Relaxed structures: P63/mmc Ti3Al(0001) on I41/amd Mo2N(001)

3 cells of Ti3Al(0001) on 5 of Mo2N(001), with [11-20] along [110]; the film is strained by +4.8% and +0.9% in the plane and −1.6% along its normal. The learned potential PET-MAD placed the film on the substrate, for up to three pairs of terminations. DFT then relaxed up to 6 Å on each side of the interface, with the rest of the substrate held and the rest of the film rigid, and the same atoms of each slab alone.

The strained slab of P63/mmc Ti3Al(0001) alone (15 Al and 45 Ti atoms), relaxed in r2SCAN+rVV10:
60
Lattice="4.2552 4.2552 0 -12.7657 8.5105 0 0 0 22.4" pbc="T T F"
Al 1.158 4.424 6.609
Al -4.516 5.842 6.609
Al -10.189 7.261 6.609
Ti -0.988 2.317 6.78
Ti -3.667 3.034 6.758
Ti -1.706 4.994 6.756
Ti -7.38 6.412 6.756
Ti -2.406 7.99 6.78
Ti -5.086 8.707 6.758
Ti -8.08 9.409 6.78
Ti -10.759 10.126 6.757
Ti -8.799 12.086 6.756
Ti 0.696 2.839 8.881
Ti -4.978 4.257 8.881
Ti 2.742 4.887 8.881
Ti -0.066 5.648 8.875
Ti -2.932 6.306 8.881
Ti -5.739 7.066 8.875
Ti -8.606 7.724 8.881
Ti -11.413 8.485 8.875
Ti -6.396 9.931 8.881
Al -2.144 3.473 8.976
Al -3.562 9.147 8.976
Al -9.236 10.565 8.976
Ti -0.948 2.274 11.198
Ti -3.731 3.014 11.199
Al 1.151 4.427 11.199
Ti -1.689 5.067 11.199
Al -4.523 5.846 11.199
Ti -7.363 6.486 11.199
Al -10.196 7.264 11.199
Ti -2.367 7.947 11.198
Ti -5.149 8.688 11.199
Ti -8.04 9.366 11.198
Ti -10.823 10.106 11.199
Ti -8.781 12.159 11.199
Al -2.144 3.473 13.438
Al -3.562 9.146 13.438
Al -9.236 10.565 13.438
Ti 0.694 2.832 13.503
Ti -4.98 4.25 13.503
Ti 2.748 4.889 13.503
Ti -0.055 5.64 13.518
Ti -2.926 6.307 13.503
Ti -5.728 7.058 13.518
Ti -8.6 7.726 13.503
Ti -11.402 8.477 13.518
Ti -6.398 9.924 13.503
Ti -1.015 2.335 15.677
Ti -3.67 3.029 15.679
Ti -1.711 4.985 15.683
Ti -7.385 6.403 15.683
Ti -2.433 8.009 15.677
Ti -5.088 8.703 15.679
Ti -8.107 9.427 15.677
Ti -10.762 10.121 15.679
Ti -8.803 12.077 15.683
Al 1.16 4.414 15.788
Al -4.514 5.832 15.788
Al -10.187 7.251 15.788
